Relaxed structures: amorphous Fe64B23Y13

A learned potential made each cell by melting and quenching, and DFT then relaxed it at 0 K.

A cell of the glass, with its volume free (23 B, 64 Fe and 13 Y atoms), relaxed in r2SCAN:
100
Lattice="10.8219 0 0 0 10.8219 0 0 0 10.8219" pbc="T T T"
Fe 6.473 0.836 0.032
Fe 5.142 9.673 0.168
Fe 9.815 4.499 0.309
Fe 10.684 6.689 0.257
Fe 7.508 3.372 0.383
Y 3.374 1.163 0.462
B 9.695 2.467 0.481
B 2.961 8.855 0.541
Fe 4.417 7.268 0.845
Fe 7.909 9.75 0.948
Fe 10.482 0.364 1.032
B 5.741 2.364 1.198
Y 1.544 4.317 1.273
Y 7.727 6.289 1.459
Fe 5.237 4.368 1.56
Fe 10.12 8.641 1.591
Fe 8.402 1.364 1.713
Fe 1.772 7.462 1.685
B 3.387 6.059 2.14
Fe 5.994 8.661 2.135
Fe 3.802 9.918 2.146
Fe 5.885 0.447 2.236
Fe 1.413 9.873 2.231
Fe 9.369 3.52 2.373
Fe 10.371 6.026 2.549
Fe 4.411 2.36 2.866
Fe 6.958 2.856 2.935
Fe 5.285 6.299 3.055
Y 1.035 1.789 3.29
B 7.759 0.673 3.444
Fe 9.773 10.492 3.396
Fe 3.672 4.567 3.478
B 7.046 9.936 3.513
Fe 1.721 5.949 3.594
B 5.764 4.365 3.72
Fe 8.701 8.339 3.739
B 5.257 9.923 3.758
Fe 0.31 8.116 3.895
Fe 3.592 0.415 4.239
Y 3.373 8.181 4.16
Fe 10.695 4.141 4.348
Fe 8.979 2.041 4.413
Fe 6.358 8.113 4.377
Fe 6.037 0.992 4.54
Y 8.139 5.546 4.459
B 0.052 6.216 4.741
Fe 1.196 10.233 4.73
Fe 4.863 3.097 5.075
B 10.157 0.523 5.372
Fe 8.008 10.542 5.375
Fe 7.103 3.272 5.497
B 2.15 1.198 5.649
B 9.876 7.322 5.58
Y 2.369 4.097 5.934
Fe 5.442 9.823 5.898
B 9.132 3.49 5.957
Y 5.242 6.038 6.004
Fe 9.918 9.361 6.039
Fe 0.182 2.369 6.102
Fe 7.882 7.959 6.129
Fe 10.188 5.285 6.403
Fe 4.101 1.483 6.483
Fe 3.027 10.162 6.565
Fe 6.514 1.323 6.752
Y 1.392 7.706 6.838
Fe 0.798 0.151 6.965
B 2.115 1.841 7.239
Fe 9.146 1.09 7.274
B 7.967 2.913 7.396
Fe 8.02 4.951 7.374
B 9.823 3.322 7.528
Fe 5.564 3.594 7.585
Fe 9.511 7.276 7.746
B 4.95 10.79 7.668
Fe 6.949 6.98 8.154
Fe 3.737 5.38 8.335
B 4.934 1.66 8.449
Y 7.4 9.802 8.388
Fe 10.353 9.637 8.504
Fe 3.109 0.491 8.607
Fe 3.253 3.006 8.635
B 1.614 9.974 8.559
Y 4.209 8.413 8.696
Y 0.7 4.994 8.82
Fe 7.008 1.899 8.938
B 7.098 4.011 9.139
B 0.214 7.658 9.228
Y 0.561 1.636 9.337
Fe 8.999 3.203 9.316
B 5.134 0.146 9.367
Fe 8.416 5.683 9.645
Fe 5.836 5.605 9.826
Fe 9.07 8.037 10.012
Fe 8.822 0.896 10.137
Fe 5.251 3.22 10.074
Fe 2.147 7.154 10.16
Fe 6.61 7.887 10.463
Fe 0.994 9.27 10.471
Fe 3.642 5.166 10.605
B 9.696 9.855 10.57

A cell of the glass, with its volume free (23 B, 64 Fe and 13 Y atoms), relaxed in r2SCAN:
100
Lattice="10.8741 0 0 0 10.8741 0 0 0 10.8741" pbc="T T T"
Y 2.998 0.102 0.148
B 8.622 1.709 0.132
Fe 4.554 8.229 0.175
Fe 8.666 10.472 0.304
Fe 8.907 8.208 0.366
Y 1.248 3.434 0.5
Y 1.529 7.238 0.47
Y 9.417 5.658 0.841
Fe 6.743 6.94 0.788
Y 4.156 5.335 0.909
B 0.38 10.555 1.151
Fe 7.11 1.193 1.47
Fe 6.06 9.725 1.481
Fe 8.487 3.233 1.665
Fe 9.821 1.288 1.871
Fe 1.301 1.143 2.095
Fe 10.09 9.138 2.084
B 3.927 9.239 2.078
Fe 6.703 5.001 2.417
Fe 1.695 9.59 2.58
Fe 5.517 7.543 2.731
Fe 10.583 3.73 2.781
Fe 8.127 10.453 2.762
Fe 7.99 7.472 2.893
Y 4.99 2.541 3.041
Fe 2.047 5.119 3.043
Fe 3.062 7.48 2.974
Fe 3.367 0.263 3.11
B 6.775 9.126 3.466
B 0.161 1.91 3.643
Fe 2.12 2.794 3.678
Fe 8.673 5.083 3.734
Fe 4.599 5.412 3.736
Fe 10.496 10.679 3.845
Y 0.07 7.102 3.868
B 1.534 0.732 4.042
B 6.72 6.273 4.129
Fe 4.707 9.433 4.076
Y 8.375 2.17 4.365
B 4.402 7.437 4.526
Fe 8.894 9.018 4.53
B 4.806 0.486 4.67
Fe 6.521 4.368 4.979
Fe 6.861 10.659 4.956
Fe 2.731 6.252 5.054
Fe 3.039 1.21 5.399
Fe 6.369 8.305 5.372
Y 0.187 4.147 5.49
Fe 0.413 1.377 5.64
Fe 8.214 6.484 5.695
Y 1.513 9.652 5.836
Fe 5.41 6.263 5.892
Fe 5.655 1.709 6.033
Fe 9.259 10.804 6.242
Fe 3.763 8.086 6.33
Y 3.566 3.751 6.422
B 8.104 8.99 6.376
Fe 4.798 10.341 6.484
B 9.608 2.24 6.566
B 6.863 3.242 6.606
Fe 9.869 8.133 6.751
Fe 8.618 4.175 6.866
B 1.712 1.316 7.142
B 9.453 6.17 7.37
Y 1.299 6.662 7.411
Fe 7.824 1.528 7.549
Fe 6.277 4.997 7.587
Fe 6.934 10.058 7.582
Fe 4.008 6.17 7.769
Fe 7.57 7.542 7.845
B 3.405 9.778 7.778
Fe 3.548 1.058 7.947
B 10.193 3.223 7.868
B 5.704 0.79 7.978
Fe 10.479 1.219 8.023
Fe 5.193 8.225 8.143
Fe 5.659 2.786 8.189
B 0.239 8.89 8.29
Fe 1.344 2.799 8.587
Fe 1.356 10.602 8.58
Fe 9.171 9.952 8.685
Fe 10.662 4.925 8.847
B 4.678 4.546 8.898
Fe 8.282 5.345 8.902
Fe 2.585 8.573 9.043
Fe 9.839 7.396 9.11
Fe 2.523 4.989 9.313
Fe 4.915 10.2 9.252
B 8.913 1.079 9.404
B 4.953 1.37 9.537
Fe 5.813 6.404 9.543
Fe 3.664 2.948 9.685
B 3.683 6.961 9.68
Fe 6.936 0.59 9.802
Fe 9.55 3.148 9.863
B 7.844 7.026 9.911
Fe 6.877 8.91 9.962
Fe 0.148 9.371 10.329
Fe 10.776 0.915 10.42
Y 6.623 3.537 10.516

A cell of the glass, with its volume free (23 B, 64 Fe and 13 Y atoms), relaxed in r2SCAN:
100
Lattice="10.8728 0 0 0 10.8728 0 0 0 10.8728" pbc="T T T"
Fe 10.313 3.614 0.109
Fe 4.405 4.057 0.102
Fe 9.705 7.39 0.132
Fe 2.606 5.649 0.24
Fe 1.846 0.443 0.349
Y 7.398 5.752 0.271
Fe 10.419 10.432 0.482
Fe 2.004 3.039 0.64
Y 1.447 8.194 0.736
B 0.964 4.709 0.912
B 0.115 1.725 0.958
B 3.421 1.765 1.498
Fe 5.434 1.847 1.631
Fe 10.274 5.626 1.661
B 8.519 10.293 1.695
Y 8.349 2.205 1.937
Fe 6.065 4.121 2.045
Y 4.565 6.587 2.014
Fe 7.374 8.386 2.063
Y 3.833 10.048 2.126
Fe 9.781 8.743 2.249
Fe 0.217 3.349 2.449
B 8.817 6.889 2.356
Fe 6.556 10.627 2.395
Fe 1.706 1.429 2.502
Fe 3.767 3.724 2.713
Fe 1.834 5.368 2.671
Fe 10.415 0.368 2.783
Fe 7.053 6.072 3.248
Fe 1.128 9.537 3.234
Fe 4.02 1.451 3.533
B 5.613 2.803 3.544
Fe 0.043 7.041 3.536
Fe 9.142 5.131 3.688
Fe 2.463 7.587 3.734
Fe 8.366 10.235 3.872
B 9.824 3.153 4.135
B 0.237 1.837 4.166
Fe 2.023 3.098 4.222
Fe 7.508 3.402 4.196
B 10.147 9.043 4.248
Fe 8.544 7.669 4.321
Fe 6.354 1.055 4.365
Fe 5.562 4.766 4.512
Fe 2.107 0.494 4.612
Fe 0.403 4.766 4.644
Fe 3.278 5.548 4.726
Y 5.737 8.287 4.739
B 2.755 9.325 4.849
Fe 9.038 1.466 5.03
Fe 10.77 10.747 5.162
Fe 4.229 10.681 5.528
Fe 0.85 8.5 5.56
B 1.983 4.419 5.849
Fe 7.646 5.639 5.829
B 1.412 6.349 5.864
Fe 10.016 6.585 5.904
Y 4.216 2.816 6.004
Fe 9.3 3.841 6.028
Fe 3.073 7.656 6.175
Fe 9.318 9.074 6.241
Fe 7.166 2.786 6.413
Fe 5.025 6.08 6.565
B 9.67 0.293 6.844
Y 0.99 2 6.8
B 6.135 4.462 6.805
Y 6.912 10.795 6.891
B 9.05 1.928 7.013
Fe 2.27 9.933 6.963
B 0.125 9.963 7.096
Fe 0.436 4.894 7.186
Fe 2.867 5.411 7.384
B 9.28 5.38 7.448
Fe 4.01 0.537 7.923
Y 7.934 7.506 8.195
Fe 7.561 4.49 8.299
Y 0.732 7.515 8.31
B 9.902 1.241 8.393
Fe 9.85 3.357 8.398
Fe 5.464 2.41 8.519
Fe 9.177 10.172 8.647
Fe 7.8 1.992 8.697
Fe 5.164 4.828 8.692
Fe 3.046 3.025 8.87
Y 4.3 7.637 8.917
B 2.353 0.986 9.031
Fe 0.716 10.414 9.107
Fe 1.24 4.546 9.423
B 3.276 5.085 9.357
Fe 9.622 5.4 9.516
Fe 0.674 1.98 9.699
Fe 3.132 10.047 9.752
B 10.185 9.001 9.908
B 8.475 3.503 10.04
Fe 9.274 1.363 10.332
Y 6.258 10.818 10.321
Fe 4.001 1.551 10.41
Fe 6.505 2.971 10.563
B 0.339 5.933 10.693
Fe 8.317 9.23 10.794

A cell of the glass, with its volume free (23 B, 64 Fe and 13 Y atoms), relaxed in r2SCAN:
100
Lattice="10.8541 0 0 0 10.8541 0 0 0 10.8541" pbc="T T T"
Fe 9.544 7.373 0.179
Fe 1.082 8.295 0.153
Fe 9.445 4.993 0.549
Y 3.254 6.262 0.506
Fe 10.023 9.775 0.49
Fe 0.983 4.183 0.685
B 1.728 2.116 0.792
Fe 5.285 3.953 0.755
Fe 6.721 1.706 0.887
Fe 5.205 8.729 0.89
Y 9.854 1.817 0.998
Fe 7.651 10.108 1.196
B 4.267 10.835 1.206
B 1.137 9.85 1.439
Fe 3.177 3.404 1.458
Fe 7.185 7.374 1.508
Fe 0.539 6.371 1.639
B 5.616 5.871 1.667
B 8.88 8.544 1.683
B 5.826 10.747 1.79
Fe 2.443 0.537 1.895
Fe 4.774 1.945 2.372
B 9.306 10.152 2.589
Y 7.274 4.087 2.699
Fe 9.105 6.473 2.749
Fe 10.635 8.439 2.699
B 6.163 9.293 2.749
Fe 1.314 2.615 2.763
Fe 10.406 4.341 2.808
Y 2.681 8.238 2.934
Fe 2.034 4.959 2.99
Fe 5.483 7.298 3.009
Fe 4.506 4.943 3.275
Fe 4.389 10.558 3.303
Fe 0.749 10.622 3.43
Fe 8.02 8.647 3.488
B 3.229 3.259 3.697
Y 7.214 0.648 3.781
Fe 2.667 1.277 4.236
Fe 0.266 6.099 4.304
B 9.593 7.618 4.539
Y 10.103 2.099 4.576
Fe 5.001 2.328 4.742
B 5.344 6.433 4.735
Fe 9.714 9.832 4.706
Fe 8.908 4.618 4.796
Fe 7.478 6.626 4.794
Fe 0.676 8.421 5.09
Fe 1.576 3.628 5.174
B 4.313 0.394 5.26
Fe 2.672 9.853 5.368
B 3.621 3.62 5.463
Y 5.666 8.986 5.454
Fe 7.253 2.966 5.731
Fe 5.538 4.658 5.653
B 10.679 4.42 5.821
Y 2.948 6.382 5.752
Fe 0.792 0.142 6.038
Fe 8.464 8.288 6.238
B 7.662 5.147 6.315
Fe 9.677 6.287 6.314
Fe 5.832 0.905 6.642
Fe 3.045 1.643 6.559
B 3.854 10.557 6.822
Y 8.803 0.287 6.93
Fe 5.937 6.574 6.887
Fe 0.498 2.51 7.227
Fe 4.953 3.014 7.272
Fe 9.201 3.763 7.271
Fe 2.747 3.944 7.462
Fe 0.649 5.225 7.543
B 7.836 6.545 7.465
B 4.596 5.324 7.89
Fe 7.448 2.222 8.049
Fe 6.725 4.435 7.973
Y 0.448 8.351 8.018
Fe 1.978 0.488 8.416
Y 4.155 8.53 8.525
Fe 4.433 0.437 8.562
B 6.455 0.441 8.626
Fe 2.723 6.133 8.567
B 3.529 2.204 8.651
B 9.419 2.074 8.913
Fe 9.178 5.798 8.907
B 0.213 1.691 9.198
Y 7.752 8.791 9.194
Fe 10.145 10.76 9.237
Fe 10.53 3.815 9.423
B 1.764 4.598 9.466
Fe 5.725 2.346 9.622
Fe 3.961 4.081 9.555
Fe 1.845 2.653 9.731
Fe 8.005 0.7 9.95
Fe 8.078 3.441 9.997
Fe 0.541 6.136 9.964
Y 6.444 5.99 10.052
Fe 5.672 10.673 10.463
Fe 1.164 0.31 10.664
Fe 3.681 1.543 10.756
Fe 3.043 9.74 10.852
